Relaxed structures: Cmc21 WP2(010) on Fm-3m HfN(100)

2 cells of WP2(010) on 3 of HfN(100), with [100] along [011]; the film is strained by +0.6% and −3.7% in the plane and +0.6% along its normal. The learned potential PET-MAD placed the film on the substrate, for up to three pairs of terminations. DFT then relaxed up to 6 Å on each side of the interface, with the rest of the substrate held and the rest of the film rigid, and the same atoms of each slab alone.

The interface (18 Hf, 18 N, 24 P and 12 W atoms), relaxed in r2SCAN+rVV10:
72
Lattice="3.192 0 0 0 9.5759 0 0 0 43.2" pbc="T T F"
N 0.007 0 6.659
N 0.007 3.192 6.659
N 0.007 6.384 6.659
Hf 1.601 1.596 6.86
Hf 1.601 4.788 6.86
Hf 1.601 7.98 6.86
N 1.6 1.595 8.998
Hf 0.002 3.191 9.02
N 1.6 4.787 8.998
Hf 0.002 6.383 9.02
N 1.6 7.979 8.998
Hf 0.002 9.575 9.02
N 0 0 11.272
Hf 1.596 1.596 11.272
N 0 3.192 11.272
Hf 1.596 4.788 11.272
N 0 6.384 11.272
Hf 1.596 7.98 11.272
N 1.595 1.586 13.496
N 1.595 4.785 13.475
N 1.595 7.984 13.492
Hf 3.191 9.573 13.511
Hf 3.191 3.19 13.563
Hf 3.191 6.381 13.557
Hf 1.595 4.785 15.738
Hf 1.595 1.537 15.777
N 3.191 3.17 15.821
Hf 1.595 8.024 15.767
N 3.191 9.571 15.827
N 3.191 6.39 15.853
N 1.594 8.014 17.923
N 1.594 1.529 17.992
Hf 3.191 3.167 18.009
N 1.595 4.787 18.008
Hf 3.19 6.392 18.051
Hf 3.191 9.528 18.534
P 3.188 7.503 20.512
P 3.187 2.901 20.58
W 1.591 8.877 21.759
P 3.188 1.158 21.853
W 1.591 4.062 22
P 3.187 5.91 22.012
P 3.187 8.344 23.587
P 3.187 3.501 23.73
W 1.591 1.669 23.814
W 1.591 6.486 23.845
P 3.187 0.271 25.092
P 3.187 5.082 25.142
P 1.59 2.651 26.159
P 1.59 7.439 26.159
W 3.187 4.044 27.412
W 3.187 8.832 27.412
P 1.593 1.098 27.639
P 1.593 5.886 27.639
P 1.593 3.499 29.235
P 1.593 8.287 29.235
W 3.188 1.656 29.459
W 3.188 6.444 29.459
P 1.591 0.268 30.716
P 1.591 5.056 30.716
P 3.188 2.681 31.754
P 3.188 7.468 31.754
W 1.593 4.07 33.041
W 1.593 8.858 33.041
P 3.191 1.121 33.199
P 3.191 5.908 33.199
W 1.595 1.653 34.946
W 1.595 6.441 34.946
P 3.191 3.548 34.988
P 3.191 8.336 34.988
P 3.19 0.437 36.413
P 3.19 5.225 36.413

The strained slab of Cmc21 WP2(010) alone (24 P and 12 W atoms), relaxed in r2SCAN+rVV10:
36
Lattice="3.192 0 0 0 9.5759 0 0 0 30.24" pbc="T T F"
P 3.186 2.705 7.122
P 3.186 7.493 7.122
P 3.186 1.106 8.643
W 1.59 3.973 8.554
P 3.186 5.894 8.643
W 1.59 8.761 8.554
P 3.186 3.49 10.337
P 3.186 8.278 10.337
W 1.589 1.639 10.523
W 1.589 6.427 10.523
P 3.185 0.23 11.803
P 3.185 5.018 11.803
P 1.588 2.607 12.844
P 1.588 7.395 12.844
W 3.185 4.001 14.096
W 3.185 8.789 14.096
P 1.591 1.054 14.323
P 1.591 5.842 14.323
P 1.59 3.456 15.919
P 1.59 8.244 15.919
W 3.186 1.612 16.143
W 3.186 6.4 16.143
P 1.589 0.224 17.4
P 1.589 5.012 17.4
P 3.185 2.637 18.438
P 3.185 7.425 18.438
W 1.59 4.026 19.725
W 1.59 8.814 19.725
P 3.189 1.077 19.883
P 3.189 5.865 19.883
W 1.593 1.609 21.631
W 1.593 6.397 21.631
P 3.189 3.504 21.672
P 3.189 8.292 21.672
P 3.188 0.393 23.098
P 3.188 5.181 23.098
